Relaxed structures from a DFT study of these cases:
- an O vacancy near the interface of amorphous HfO2 on amorphous In3GaZn2O8
- an O vacancy with added N near the interface of amorphous HfO2 on amorphous In3GaZn2O8

They can include metastable forms and reference structures, such as a clean host or a free molecule. Learned potentials proposed many of the starting structures, and made any amorphous part.

A periodic cell (Ga10Hf40In30NO159Zn20, charge +3), relaxed in r2SCAN:
260
Lattice="11 0 0 0 11 0 0 0 26.6804" pbc="T T T"
In 1.743 9.241 0.308
O 4.372 5.711 0.359
O 5.108 10.956 0.518
Ga 0.845 4.067 0.753
O 3.49 8.233 0.752
O 10.519 5.374 0.917
In 9.63 1.814 0.961
Zn 5.09 1.832 1.077
O 0.418 7.763 1.145
O 7.003 5.26 1.436
Zn 6.918 7.356 1.449
O 7.445 9.636 1.502
O 8.866 7.317 1.602
In 9.642 9.365 1.817
O 0.575 2.599 1.907
O 0.726 10.182 1.945
O 1.946 5.009 2.022
In 4.875 9.472 1.99
In 1.868 0.938 2.057
In 3.673 6.465 2.14
Zn 7.245 0.373 2.336
In 8.887 5.237 2.332
O 3.575 2.141 2.395
Ga 0.749 6.433 2.422
O 9.259 0.383 2.485
O 6.403 2.219 2.54
Zn 5.929 4.077 2.476
O 9.135 3.174 2.749
O 5.403 7.572 2.784
O 3.154 10.387 2.965
Zn 3.032 3.753 3.322
O 2.135 7.295 3.327
O 4.601 4.977 3.499
O 5.813 10.655 3.572
O 10.532 5.855 3.678
Zn 4.317 0.869 3.779
In 1.591 9.21 3.76
In 10.986 3.407 3.949
O 10.306 9.055 3.911
Zn 7.773 2.393 3.953
O 0.725 1.275 4.208
O 7.907 5.602 4.225
In 9.998 0.107 4.508
In 5.798 6.542 4.666
In 9.269 7.343 4.677
O 8.049 0.645 4.936
O 1.866 3.803 4.863
O 7.309 8.045 4.93
In 6.679 9.902 5.346
O 3.555 1.377 5.425
O 7.069 3.057 5.648
O 9.796 3.619 5.633
O 3.892 6.854 5.747
Ga 8.097 4.62 5.826
O 1.923 9.167 5.824
In 1.587 1.395 6.154
In 2.638 5.217 6.206
O 6.326 5.44 6.349
O 4.781 9.692 6.38
O 10.773 0.086 6.491
O 9.927 7.97 6.545
Ga 3.44 8.41 6.591
Ga 4.272 0.421 6.822
Zn 5.503 3.55 6.806
In 7.662 1.411 6.921
Zn 0.348 9.202 6.937
O 7.514 10.341 7.221
O 5.6 1.538 7.391
O 8.83 5.347 7.403
O 1.024 5.543 7.428
O 3.821 4.133 7.482
In 10.559 4.003 7.638
O 2.751 0.42 7.841
O 0.866 2.328 7.912
Ga 9.168 7.085 7.915
O 9.086 2.3 8.085
Zn 6.507 6.022 8.133
O 3.019 8.085 8.419
In 10.368 0.584 8.51
O 6.4 4.038 8.773
O 7.58 7.559 8.764
Zn 1.425 6.673 8.944
O 0.559 9.748 8.852
In 7.067 9.659 9.097
Zn 2.194 2.039 9.3
O 10.427 7.004 9.27
Zn 5.439 1.275 9.364
In 2.666 9.958 9.4
In 4.409 4.445 9.492
O 4.948 10.352 9.618
O 7.292 1.122 9.741
O 5.382 6.398 9.747
O 9.111 9.996 9.718
In 8.025 3.274 9.756
O 10.008 4.239 9.778
O 4.056 2.445 9.881
O 2.738 5.633 10.135
Ga 10.553 8.764 10.227
O 10.459 1.194 10.474
In 3.768 7.405 10.564
O 2.364 0.499 10.733
O 1.365 7.905 10.698
Ga 9.788 5.889 10.769
O 1.7 2.99 11.121
In 7.001 7.046 11.067
In 8.582 0.48 11.234
O 6.66 9.111 11.191
O 8.008 5.229 11.26
O 9.173 7.633 11.302
In 10.656 3.036 11.507
Ga 5.139 10.138 11.566
Zn 0.771 0.344 11.738
O 3.538 9.13 11.66
O 8.542 2.619 11.779
In 3.604 1.948 11.898
In 2.134 4.832 11.985
O 10.848 9.658 12.042
O 4.114 4.057 12.12
O 10.955 5.234 12.105
O 5.479 0.91 12.256
O 5.207 6.804 12.445
In 1.406 8.334 12.737
Zn 8.014 4.082 12.906
O 10.873 1.489 13.097
In 9.153 8.698 13.083
O 8.232 10.674 13.121
Ga 4.99 5.169 13.247
O 2.23 6.458 13.457
O 2.678 1.017 13.571
O 5.212 9.918 13.706
O 1.41 3.87 13.881
O 6.441 4.253 13.911
O 10.703 7.515 13.888
O 7.574 7.621 13.853
Zn 5.713 8.071 13.858
Hf 6.331 0.514 14.216
Hf 0.267 5.607 14.239
N 9.598 4.124 14.325
Zn 3.39 10.343 14.333
Zn 9.687 0.59 14.378
Hf 1.263 1.996 14.564
O 2.181 8.815 14.691
O 4.26 5.35 15.004
O 5.114 1.964 15.109
O 10.088 3.057 15.117
O 9.484 5.355 15.343
O 8.066 0.732 15.354
Zn 7.84 6.686 15.425
Hf 3.052 7.024 15.399
O 0.356 0.17 15.453
O 4.849 7.996 15.638
Hf 5.611 3.914 15.812
O 1.353 5.988 15.987
O 2.339 2.327 16.238
O 5.899 10.812 16.191
O 3.063 10.716 16.276
O 6.94 5.335 16.484
O 7.192 2.793 16.588
Hf 1.273 9.829 16.648
Hf 8.895 3.811 16.741
Hf 4.26 1.194 16.901
O 7.599 7.916 16.996
Hf 5.747 8.957 17.185
Hf 7.679 0.861 17.313
O 2.507 7.883 17.331
O 10.737 8.227 17.342
O 4.442 3.448 17.375
O 0.087 4.142 17.569
O 9.41 10.715 17.682
Hf 1.988 3.345 17.898
Hf 0.862 6.577 17.913
O 9.215 2.191 18.092
O 8.72 4.922 18.287
Hf 9.003 8.803 18.347
O 5.855 1.257 18.352
Hf 6.996 6.12 18.426
O 5.296 7.413 18.444
O 1.231 10.7 18.442
O 4.462 9.922 18.5
O 7.171 10.001 18.503
O 3.295 1.849 18.685
O 2.22 5.175 18.805
O 0.848 2.176 19.113
Hf 10.456 0.587 19.234
O 5.974 4.79 19.317
Hf 5.177 2.998 19.488
Hf 10.153 3.746 19.489
O 8.303 7.252 19.541
Hf 3.623 8.192 19.463
O 10.728 5.903 19.582
O 1.511 7.699 19.725
O 10.036 9.473 19.956
Hf 2.463 0.7 20.15
Hf 5.875 10.727 20.058
O 6.799 2.431 20.486
O 4.478 1.051 20.75
O 9.795 1.976 20.65
O 8.725 4.51 20.727
O 3.629 6.603 20.73
O 2.67 9.727 20.742
Hf 1.56 5.76 20.767
O 5.041 9.057 20.906
O 0.576 0.194 21.006
O 0.502 3.987 21.084
O 4.253 3.704 21.163
Hf 9.293 6.358 21.2
Hf 0.672 9.084 21.243
O 7.331 10.641 21.368
O 2.251 1.921 21.764
O 0.125 6.988 21.912
Hf 7.503 3.459 21.984
Hf 0.244 2.111 22.149
O 8.028 7.62 22.125
Hf 4.427 5.499 22.294
O 6.436 5.186 22.386
O 2.277 5.633 22.626
Hf 4.136 2.148 22.691
Hf 3.898 9.124 22.651
Hf 8.189 9.536 22.698
O 1.961 8.569 22.841
O 10.213 9.401 22.795
O 4.189 0.025 23.131
O 8.889 5.379 23.087
O 6.201 2.339 23.228
O 8.953 2.593 23.235
O 4.826 7.37 23.294
O 0.582 0.665 23.739
O 4.058 4.038 23.66
O 0.464 3.244 23.831
Hf 7.274 6.584 23.841
Hf 1.366 6.883 23.912
O 7.27 8.647 24.294
O 8.627 10.922 24.254
O 3.217 1.821 24.579
Hf 9.752 4.195 24.551
Hf 7.531 1.687 24.679
Hf 10.503 10.232 24.732
O 6.139 0.185 24.924
O 10.939 5.899 24.93
O 3.761 9.18 24.873
O 5.759 5.775 25.006
O 2.816 6.303 25.109
Hf 4.133 0.105 25.289
Hf 1.188 1.873 25.3
O 0.598 8.496 25.266
O 8.042 3.51 25.437
O 8.411 6.253 25.513
Hf 3.878 4.291 25.637
Hf 4.508 7.367 25.64
Hf 7.274 9.893 26.12
O 10.86 0.537 26.226
O 10.598 3.101 26.197
O 9.288 9.137 26.231
O 2.174 3.496 26.293
Zn 6.772 4.657 26.313
O 5.314 3.108 26.351
Hf 10.031 7.101 26.384
O 2.401 0.293 26.528
O 7.938 0.963 26.635
O 6.062 8.265 26.593

A periodic cell (Ga10Hf40In30NO159Zn20, charge +2, net moment 1 μB), relaxed in r2SCAN:
260
Lattice="11 0 0 0 11 0 0 0 26.6804" pbc="T T T"
O 4.349 5.73 0.344
In 1.722 9.258 0.294
O 5.082 10.98 0.512
Ga 0.831 4.083 0.745
O 3.47 8.252 0.739
O 10.504 5.391 0.917
In 9.617 1.832 0.957
Zn 5.073 1.855 1.069
O 0.397 7.784 1.138
O 6.988 5.284 1.438
Zn 6.903 7.382 1.441
O 7.425 9.649 1.494
O 8.851 7.335 1.608
In 9.626 9.379 1.813
O 0.565 2.615 1.906
O 0.71 10.199 1.938
In 1.857 0.952 2.043
O 1.933 5.03 2.009
In 4.856 9.49 1.976
In 3.658 6.485 2.127
Zn 7.229 0.394 2.315
In 8.873 5.252 2.333
O 3.561 2.157 2.391
Ga 0.731 6.449 2.412
O 9.243 0.397 2.48
O 6.391 2.238 2.535
Zn 5.919 4.093 2.468
O 9.121 3.186 2.751
O 5.383 7.591 2.775
O 3.137 10.403 2.959
Zn 3.018 3.776 3.31
O 2.119 7.314 3.311
O 4.589 4.995 3.485
O 5.796 10.676 3.557
O 10.518 5.874 3.673
Zn 4.296 0.882 3.78
In 1.573 9.226 3.755
O 10.29 9.069 3.91
Zn 7.755 2.406 3.961
In 10.976 3.415 3.954
O 0.705 1.285 4.217
O 7.895 5.605 4.23
In 9.976 0.119 4.508
In 5.781 6.551 4.661
In 9.253 7.354 4.676
O 1.857 3.837 4.845
O 8.03 0.66 4.938
O 7.292 8.059 4.899
In 6.657 9.912 5.327
O 3.529 1.372 5.428
O 9.791 3.636 5.635
O 7.059 3.062 5.664
O 3.873 6.861 5.735
Ga 8.085 4.625 5.836
O 1.9 9.168 5.818
In 1.567 1.358 6.168
In 2.624 5.222 6.214
O 6.312 5.453 6.348
O 4.761 9.689 6.36
O 10.75 0.072 6.492
O 9.909 7.955 6.551
Ga 3.417 8.409 6.593
Ga 4.253 0.413 6.825
Zn 5.491 3.555 6.827
In 7.639 1.404 6.943
Zn 0.333 9.187 6.946
O 7.495 10.328 7.199
O 5.574 1.539 7.384
O 8.811 5.333 7.422
O 1.012 5.542 7.439
O 3.812 4.157 7.497
In 10.552 4 7.65
O 2.732 0.391 7.839
O 0.859 2.32 7.913
Ga 9.152 7.072 7.929
O 9.082 2.304 8.079
Zn 6.466 6.022 8.139
O 3 8.071 8.413
In 10.355 0.573 8.512
O 6.371 4.034 8.777
O 7.557 7.552 8.758
O 0.554 9.738 8.851
Zn 1.416 6.663 8.967
In 7.047 9.66 9.084
Zn 2.157 2.033 9.328
O 10.412 6.995 9.28
Zn 5.418 1.272 9.368
In 2.665 9.937 9.419
In 4.375 4.442 9.525
O 4.938 10.347 9.603
O 7.281 1.085 9.669
In 8.016 3.293 9.744
O 9.104 9.984 9.693
O 10.012 4.237 9.791
O 5.356 6.39 9.756
O 4.032 2.437 9.877
O 2.704 5.624 10.179
Ga 10.543 8.756 10.226
O 10.452 1.19 10.467
In 3.75 7.38 10.616
O 2.35 0.502 10.727
O 1.349 7.905 10.708
Ga 9.777 5.881 10.799
In 6.995 7.038 11.061
In 8.556 0.475 11.199
O 1.681 2.992 11.153
O 6.659 9.108 11.174
O 7.998 5.215 11.269
O 9.151 7.631 11.304
In 10.629 3.027 11.538
O 3.524 9.143 11.629
Ga 5.138 10.128 11.565
Zn 0.76 0.33 11.728
O 8.498 2.587 11.717
In 3.6 1.949 11.903
O 10.827 9.652 12.032
O 4.091 4.071 12.107
In 2.087 4.829 12.057
O 5.472 0.906 12.23
O 10.909 5.224 12.159
O 5.222 6.821 12.448
In 1.359 8.306 12.76
Zn 8.067 4.028 12.939
O 10.892 1.468 13.083
In 9.131 8.725 13.074
O 8.212 10.706 13.092
Ga 4.999 5.17 13.225
O 2.24 6.471 13.47
O 2.7 1.014 13.579
O 5.212 9.903 13.676
O 6.441 4.23 13.848
O 1.38 3.878 13.942
O 10.675 7.506 13.873
O 7.593 7.665 13.92
Zn 5.735 8.053 13.908
Hf 6.33 0.5 14.211
N 9.682 3.915 14.183
Zn 3.402 10.323 14.344
Zn 9.674 0.648 14.391
Hf 0.15 5.587 14.355
Hf 1.277 1.979 14.571
O 2.159 8.824 14.7
O 4.312 5.376 14.988
O 5.152 1.993 15.085
O 10.051 2.908 15.073
O 8.052 0.629 15.368
Hf 3.056 7.009 15.383
O 0.359 0.187 15.456
Zn 8.112 6.812 15.492
O 4.82 8.036 15.649
Hf 5.71 3.946 15.779
O 9.702 5.771 15.835
O 1.425 5.936 16.011
O 2.357 2.368 16.234
O 5.834 10.827 16.164
O 3.053 10.759 16.271
O 7.007 5.397 16.446
O 7.334 2.853 16.469
Hf 1.281 9.842 16.64
Hf 9 4.008 16.675
Hf 4.275 1.252 16.862
O 7.573 7.984 17.017
Hf 5.736 9.004 17.178
Hf 7.728 0.958 17.31
O 4.529 3.462 17.335
O 2.474 7.906 17.33
O 10.731 8.289 17.344
O 0.037 4.116 17.555
O 9.419 10.733 17.67
Hf 1.951 3.366 17.892
Hf 0.793 6.599 17.859
O 9.238 2.186 18.122
O 5.874 1.315 18.311
Hf 8.98 8.846 18.34
O 8.597 4.801 18.384
Hf 6.972 6.136 18.393
O 5.268 7.442 18.426
O 1.24 10.716 18.445
O 4.446 9.956 18.509
O 7.169 10.061 18.505
O 3.299 1.914 18.673
O 2.175 5.19 18.784
O 0.849 2.183 19.119
Hf 10.453 0.599 19.22
O 5.915 4.857 19.328
Hf 3.588 8.207 19.424
Hf 5.171 3.038 19.453
Hf 10.085 3.719 19.492
O 10.684 5.899 19.546
O 8.293 7.25 19.511
O 1.465 7.714 19.708
O 10.004 9.5 19.968
Hf 5.869 10.749 20.043
Hf 2.464 0.714 20.11
O 6.789 2.473 20.47
O 4.473 1.075 20.727
O 9.785 1.964 20.669
Hf 1.52 5.774 20.731
O 3.595 6.628 20.706
O 2.662 9.734 20.727
O 8.752 4.506 20.812
O 5.037 9.078 20.896
O 0.586 0.206 20.997
O 0.492 3.991 21.069
O 4.244 3.72 21.152
Hf 9.268 6.38 21.181
Hf 0.66 9.101 21.222
O 7.306 10.678 21.379
O 2.251 1.932 21.741
O 0.094 7.001 21.894
Hf 7.457 3.478 21.991
Hf 0.257 2.127 22.125
O 7.998 7.647 22.105
Hf 4.398 5.517 22.259
O 6.411 5.214 22.382
O 2.251 5.651 22.597
Hf 3.883 9.142 22.62
Hf 4.119 2.165 22.67
Hf 8.175 9.559 22.685
O 1.942 8.58 22.825
O 10.199 9.421 22.791
O 4.173 0.042 23.116
O 8.867 5.434 23.12
O 6.173 2.354 23.238
O 8.906 2.623 23.25
O 4.803 7.387 23.282
O 4.034 4.062 23.64
O 0.578 0.679 23.734
O 0.438 3.255 23.821
Hf 7.252 6.612 23.832
Hf 1.343 6.895 23.887
O 7.258 8.672 24.285
O 8.61 10.944 24.255
Hf 9.729 4.209 24.54
O 3.201 1.841 24.566
Hf 7.509 1.712 24.685
Hf 10.488 10.252 24.719
O 6.122 0.2 24.922
O 10.918 5.916 24.926
O 3.74 9.2 24.861
O 5.739 5.794 24.999
O 2.794 6.321 25.089
Hf 4.116 0.122 25.273
Hf 1.172 1.891 25.291
O 0.579 8.514 25.255
O 8.034 3.528 25.462
O 8.372 6.293 25.532
Hf 3.867 4.308 25.618
Hf 4.484 7.386 25.621
Hf 7.261 9.907 26.108
O 10.842 0.559 26.218
O 10.588 3.122 26.195
O 9.275 9.157 26.229
O 5.303 3.127 26.34
O 2.163 3.515 26.284
Zn 6.762 4.696 26.308
Hf 10.011 7.116 26.376
O 2.383 0.312 26.519
O 7.919 0.977 26.641
O 6.04 8.285 26.581

A periodic cell (Ga10Hf40In30NO159Zn20, charge +2, net moment 1 μB), relaxed in r2SCAN:
260
Lattice="11 0 0 0 11 0 0 0 26.6804" pbc="T T T"
O 4.364 5.723 0.348
In 1.732 9.247 0.293
O 5.089 10.975 0.514
Ga 0.833 4.073 0.745
O 3.48 8.244 0.742
In 9.619 1.823 0.949
O 10.509 5.383 0.911
Zn 5.072 1.847 1.076
O 0.409 7.77 1.133
O 6.995 5.274 1.425
Zn 6.905 7.368 1.437
O 7.434 9.648 1.49
O 8.854 7.328 1.585
In 9.628 9.378 1.804
O 0.566 2.606 1.903
O 0.712 10.19 1.932
In 1.86 0.945 2.035
O 1.937 5.024 2.006
In 4.862 9.486 1.976
In 3.66 6.481 2.125
Zn 7.23 0.39 2.314
In 8.877 5.251 2.326
O 3.562 2.15 2.398
Ga 0.737 6.442 2.413
O 9.245 0.397 2.478
O 6.402 2.241 2.521
Zn 5.918 4.096 2.468
O 9.128 3.188 2.743
O 5.39 7.587 2.772
O 3.138 10.396 2.958
Zn 3.021 3.769 3.314
O 2.122 7.309 3.316
O 4.589 4.996 3.487
O 5.798 10.675 3.558
O 10.515 5.879 3.669
In 1.57 9.222 3.75
Zn 4.288 0.87 3.79
Zn 7.759 2.412 3.946
O 10.287 9.072 3.898
In 10.975 3.411 3.95
O 0.707 1.285 4.215
O 7.889 5.623 4.215
In 9.976 0.121 4.507
In 5.776 6.566 4.662
In 9.249 7.361 4.667
O 1.851 3.845 4.842
O 8.029 0.667 4.93
O 7.289 8.071 4.915
In 6.658 9.926 5.34
O 3.532 1.389 5.433
O 7.048 3.082 5.638
O 9.78 3.645 5.625
O 3.869 6.884 5.737
Ga 8.078 4.642 5.82
O 1.891 9.189 5.814
In 1.562 1.37 6.169
In 2.615 5.243 6.203
O 6.309 5.467 6.342
O 4.758 9.715 6.364
O 10.733 0.101 6.498
O 9.902 7.993 6.532
Ga 3.412 8.438 6.588
Ga 4.257 0.44 6.839
Zn 5.485 3.576 6.809
In 7.64 1.438 6.919
Zn 0.322 9.221 6.945
O 7.486 10.37 7.216
O 5.58 1.568 7.394
O 8.811 5.37 7.394
O 0.999 5.571 7.419
O 3.804 4.168 7.476
In 10.542 4.024 7.638
O 2.722 0.41 7.831
O 0.846 2.344 7.906
Ga 9.135 7.113 7.903
O 9.069 2.33 8.071
Zn 6.473 6.043 8.134
O 2.986 8.109 8.408
In 10.332 0.606 8.529
O 7.547 7.59 8.741
O 6.373 4.06 8.763
Zn 1.394 6.704 8.941
O 0.524 9.769 8.851
In 7.04 9.688 9.096
Zn 2.143 2.062 9.319
O 10.394 7.041 9.255
Zn 5.426 1.321 9.382
In 2.634 9.97 9.417
In 4.379 4.457 9.499
O 4.935 10.399 9.591
In 8.016 3.317 9.748
O 5.351 6.413 9.742
O 9.073 10.044 9.721
O 7.282 1.196 9.752
O 9.995 4.266 9.774
O 4.013 2.461 9.88
O 2.702 5.647 10.119
Ga 10.517 8.801 10.236
O 10.422 1.243 10.485
In 3.736 7.408 10.572
O 2.306 0.532 10.71
Ga 9.765 5.931 10.748
O 1.329 7.917 10.698
O 1.657 3.016 11.125
In 6.966 7.082 11.073
O 7.974 5.278 11.195
O 6.6 9.119 11.161
In 8.56 0.55 11.26
O 9.146 7.675 11.302
Ga 5.104 10.169 11.549
In 10.622 3.068 11.556
O 3.494 9.173 11.591
Zn 0.751 0.396 11.792
O 8.509 2.706 11.808
In 3.558 1.952 11.912
In 2.088 4.855 11.976
O 10.823 9.696 12.019
O 4.07 4.072 12.091
O 10.913 5.271 12.091
O 5.439 0.924 12.236
O 5.137 6.823 12.432
In 1.388 8.385 12.736
Zn 7.953 4.202 12.865
O 10.818 1.515 13.112
In 9.114 8.776 13.082
O 8.112 10.694 13.075
Ga 4.915 5.183 13.24
O 2.184 6.469 13.424
O 2.602 0.997 13.536
O 5.158 9.916 13.678
O 7.542 7.622 13.797
Zn 5.673 8.083 13.843
O 1.305 3.909 13.884
O 6.397 4.313 13.875
O 10.675 7.593 13.867
Hf 6.328 0.468 14.205
Hf 0.213 5.693 14.209
Zn 3.34 10.389 14.328
N 9.35 4.546 14.411
Zn 9.753 0.691 14.597
Hf 1.196 2.057 14.617
O 2.239 8.777 14.672
O 4.19 5.301 14.979
O 5.144 1.958 15.088
O 8.045 0.558 15.381
O 9.429 5.558 15.421
Zn 7.697 6.769 15.437
Hf 3.061 7.001 15.394
O 0.431 10.934 15.366
O 10.419 2.43 15.588
O 4.867 7.967 15.644
Hf 5.661 3.924 15.8
O 1.313 6.026 15.954
O 2.415 2.345 16.216
O 5.854 10.796 16.186
O 3.087 10.701 16.289
O 7.337 2.838 16.44
Hf 9.175 3.663 16.542
O 6.692 5.509 16.472
Hf 1.319 9.771 16.654
Hf 4.275 1.204 16.861
O 7.614 7.981 16.988
Hf 5.75 8.952 17.195
Hf 7.696 0.882 17.315
O 2.534 7.838 17.335
O 4.507 3.446 17.374
O 10.751 8.207 17.363
O 0.128 4.207 17.554
O 9.42 10.716 17.675
Hf 2.009 3.337 17.887
Hf 0.852 6.545 17.899
O 8.699 4.831 18.12
O 9.207 2.167 18.152
O 5.873 1.286 18.317
Hf 9.014 8.807 18.333
Hf 7.041 6.044 18.409
O 1.235 10.704 18.447
O 5.319 7.419 18.471
O 4.466 9.921 18.527
O 7.177 10.03 18.511
O 3.302 1.858 18.675
O 2.233 5.158 18.809
O 0.836 2.196 19.084
Hf 10.457 0.598 19.216
Hf 10.088 3.753 19.435
O 5.988 4.779 19.36
Hf 5.178 2.994 19.474
O 8.331 7.235 19.508
Hf 3.644 8.173 19.453
O 10.707 5.894 19.563
O 1.508 7.685 19.721
O 10.029 9.477 19.963
Hf 2.464 0.685 20.12
Hf 5.882 10.732 20.052
O 6.791 2.397 20.488
O 4.475 1.05 20.737
O 9.788 1.988 20.656
O 8.665 4.536 20.661
O 3.625 6.598 20.736
O 2.673 9.719 20.74
Hf 1.545 5.75 20.754
O 5.052 9.061 20.92
O 0.581 0.203 20.996
O 0.459 3.999 21.07
O 4.253 3.701 21.162
Hf 9.291 6.359 21.173
Hf 0.672 9.084 21.218
O 7.325 10.646 21.381
O 2.252 1.93 21.734
O 0.12 6.987 21.901
Hf 7.499 3.453 21.96
Hf 0.25 2.129 22.113
O 8.021 7.615 22.107
Hf 4.421 5.492 22.282
O 6.428 5.179 22.389
O 2.265 5.62 22.616
Hf 3.892 9.129 22.636
Hf 4.125 2.149 22.674
Hf 8.19 9.528 22.686
O 1.954 8.569 22.835
O 10.213 9.4 22.789
O 4.178 0.03 23.123
O 8.885 5.364 23.056
O 6.191 2.346 23.221
O 8.927 2.596 23.232
O 4.814 7.37 23.295
O 0.579 0.669 23.727
O 4.047 4.038 23.656
O 0.444 3.247 23.82
Hf 7.269 6.576 23.82
Hf 1.358 6.883 23.889
O 7.269 8.639 24.284
O 8.617 10.918 24.25
Hf 9.735 4.203 24.54
O 3.201 1.824 24.567
Hf 7.521 1.692 24.662
Hf 10.501 10.239 24.712
O 6.129 0.186 24.916
O 10.935 5.901 24.919
O 3.751 9.188 24.869
O 5.759 5.782 25.002
O 2.808 6.308 25.099
Hf 4.123 0.113 25.278
Hf 1.173 1.882 25.281
O 0.587 8.499 25.257
O 8.033 3.508 25.439
O 8.416 6.242 25.487
Hf 3.862 4.302 25.628
Hf 4.503 7.374 25.62
Hf 7.273 9.897 26.102
O 10.848 0.547 26.213
O 10.588 3.112 26.191
O 9.283 9.141 26.222
O 5.297 3.12 26.348
O 2.163 3.501 26.286
Zn 6.759 4.656 26.305
Hf 10.027 7.107 26.369
O 2.389 0.299 26.523
O 7.929 0.965 26.626
O 6.051 8.279 26.583
